Relaxed structures from a DFT study of F at the asymmetric 70° grain boundary (10 -6 -4 1)/(8 -6 -2 -9) in hcp Ru

They can include metastable forms and reference structures, such as a clean host or a free molecule. Learned potentials proposed many of the starting structures, and made any amorphous part.

The guest in the perfect crystal (FRu143), relaxed in r2SCAN:
144
Lattice="13.1043 0 0 -6.1207 12.337 0 0.8628 6.8929 12.0208" pbc="T T T"
Ru 0.624 2.229 0.114
Ru -2.432 8.401 0.107
Ru 0.495 6.009 0.221
Ru -2.564 12.179 0.22
Ru 4.815 4.309 0.446
Ru 1.749 10.477 0.452
Ru 7.74 1.92 0.563
Ru 4.679 8.088 0.56
Ru 8.997 6.385 0.781
Ru 5.938 12.559 0.784
Ru -1.184 3.991 0.88
Ru -4.242 10.161 0.889
Ru 3.142 2.294 1.113
Ru 0.074 8.463 1.11
Ru 3.004 6.066 1.222
Ru -0.053 12.237 1.223
Ru 7.322 4.37 1.445
Ru 4.259 10.541 1.453
Ru 10.253 1.982 1.556
Ru 7.192 8.148 1.557
Ru -1.588 6.425 1.801
Ru -4.661 12.616 1.784
Ru 1.318 4.045 1.901
Ru -1.735 10.228 1.899
Ru 5.652 2.354 2.115
Ru 2.591 8.52 2.119
Ru 5.51 6.131 2.228
Ru 2.457 12.3 2.226
Ru 9.834 4.432 2.449
Ru 6.774 10.596 2.451
Ru 12.774 2.017 2.56
Ru 9.705 8.204 2.561
Ru 0.917 6.511 2.781
Ru -2.143 12.676 2.784
Ru 3.853 4.116 2.887
Ru 0.781 10.282 2.895
Ru 8.188 2.411 3.121
Ru 5.107 8.589 3.113
Ru 8.022 6.193 3.226
Ru 4.973 12.37 3.239
Ru -0.785 4.504 3.429
Ru -3.822 10.658 3.45
Ru 2.184 2.069 3.522
Ru -0.893 8.271 3.564
Ru 3.409 6.544 3.792
Ru 0.368 12.735 3.783
Ru 6.361 4.174 3.897
Ru 3.295 10.343 3.894
Ru 10.669 2.473 4.118
Ru 7.61 8.645 4.12
Ru 10.525 6.258 4.235
Ru 7.48 12.426 4.204
Ru 1.789 4.591 4.432
Ru -1.308 10.721 4.452
Ru 1.617 8.33 4.567
Ru -1.427 14.492 4.556
Ru 5.934 6.626 4.785
Ru 2.874 12.792 4.787
Ru 8.864 4.24 4.899
Ru 5.809 10.404 4.899
Ru 10.125 8.706 5.122
Ru -0.065 6.302 5.228
Ru -3.133 12.485 5.231
F -5.583 15.262 5.284
Ru 4.272 4.614 5.454
Ru 1.206 10.777 5.457
Ru 4.125 8.39 5.562
Ru 1.066 14.557 5.57
Ru 8.442 6.687 5.788
Ru 5.387 12.856 5.788
Ru 11.351 4.304 5.934
Ru 8.313 10.456 5.895
Ru -0.47 8.764 6.121
Ru -3.473 14.924 6.141
Ru 2.463 6.383 6.24
Ru -0.603 12.539 6.227
Ru 6.774 4.669 6.457
Ru 3.732 10.86 6.451
Ru 6.637 8.447 6.566
Ru 3.594 14.614 6.557
Ru 10.956 6.748 6.793
Ru 7.893 12.887 6.806
Ru 0.755 4.366 6.927
Ru -2.275 10.524 6.898
Ru 2.038 8.826 7.126
Ru -1.05 14.997 7.119
Ru 4.969 6.437 7.238
Ru 1.903 12.604 7.239
Ru 9.284 4.735 7.46
Ru 6.226 10.901 7.461
Ru 9.15 8.513 7.568
Ru 6.064 14.696 7.595
Ru 0.37 6.805 7.789
Ru -2.69 12.973 7.793
Ru 0.232 10.586 7.9
Ru -2.823 16.76 7.905
Ru 4.548 8.883 8.128
Ru 1.499 15.051 8.128
Ru 7.477 6.493 8.238
Ru 4.417 12.663 8.241
Ru 8.728 10.979 8.441
Ru 5.669 17.128 8.464
Ru 11.662 8.568 8.565
Ru 8.59 14.732 8.563
Ru 2.882 6.866 8.789
Ru -0.183 13.039 8.793
Ru 2.743 10.648 8.903
Ru -0.318 16.81 8.9
Ru 7.058 8.944 9.129
Ru 3.998 15.113 9.132
Ru 9.985 6.557 9.241
Ru 6.922 12.721 9.249
Ru -1.858 11.017 9.462
Ru -4.914 17.186 9.452
Ru 1.069 8.629 9.571
Ru -1.995 14.797 9.573
Ru 5.391 6.928 9.791
Ru 2.326 13.097 9.794
Ru 5.25 10.702 9.909
Ru 2.198 16.871 9.899
Ru 9.572 9.004 10.132
Ru 6.51 15.174 10.135
Ru 12.501 6.615 10.241
Ru 9.438 12.785 10.242
Ru 0.652 11.081 10.462
Ru -2.41 17.254 10.472
Ru 3.575 8.695 10.582
Ru 0.519 14.859 10.575
Ru 7.898 6.992 10.799
Ru 4.839 13.157 10.798
Ru 7.767 10.768 10.903
Ru 4.703 16.935 10.914
Ru 12.079 9.069 11.134
Ru 9.025 15.229 11.128
Ru 1.905 6.671 11.237
Ru -1.153 12.842 11.244
Ru 3.16 11.141 11.467
Ru 0.107 17.307 11.463
Ru 6.092 8.751 11.574
Ru 3.029 14.917 11.58
Ru 10.413 7.046 11.793
Ru 7.352 13.218 11.803
Ru 10.272 10.828 11.905
Ru 7.214 16.999 11.913
